Relaxed crystal structures

Na2SeO4 (Fddd), relaxed in HSE06:
{"group": "Fddd", "origin": 2, "cell": {"a": 6.128, "b": 10.231, "c": 12.604}, "sites": [["Na", "16f", 0.125, 0.4402, 0.125], ["Se", "8a", 0.125, 0.125, 0.125], ["O", "32h", 0.0285, 0.2785, 0.4471]]}
